Relaxed crystal structures

CrGe2 (Pnma), relaxed in r2SCAN:
{"group": "Pnma", "cell": {"a": 6.263, "b": 3.538, "c": 8.399}, "sites": [["Cr", "4c", 0.2523, 0.25, 0.172], ["Ge", "4c", 0.0641, 0.25, 0.8647], ["Ge", "4c", 0.1371, 0.25, 0.4591]]}

MnGe2 (P4/mmm), no spin, relaxed in r2SCAN:
{"group": "P4/mmm", "cell": {"a": 2.872, "c": 5.307}, "sites": [["Mn", "1a", 0, 0, 0], ["Ge", "2h", 0.5, 0.5, 0.2668]]}

FeGe2 (P4/mmm), relaxed in r2SCAN:
{"group": "P4/mmm", "cell": {"a": 2.912, "c": 5.41}, "sites": [["Fe", "1a", 0, 0, 0], ["Ge", "2h", 0.5, 0.5, 0.2685]]}

FeGe2 (Pmmm), relaxed in r2SCAN:
{"group": "Pmmm", "cell": {"a": 2.834, "b": 2.996, "c": 5.391}, "sites": [["Fe", "1a", 0, 0, 0], ["Ge", "2t", 0.5, 0.5, 0.268]]}

FeGe2 (P4/mmm), relaxed in PBEsol:
{"group": "P4/mmm", "cell": {"a": 2.813, "c": 5.347}, "sites": [["Fe", "1a", 0, 0, 0], ["Ge", "2h", 0.5, 0.5, 0.2697]]}

FeGe2 (Cmce), relaxed in r2SCAN:
{"group": "Cmce", "cell": {"a": 10.701, "b": 5.903, "c": 5.818}, "sites": [["Fe", "8d", 0.1097, 0, 0], ["Ge", "8e", 0.25, 0.2608, 0.25], ["Ge", "8f", 0, 0.3493, 0.1506]]}
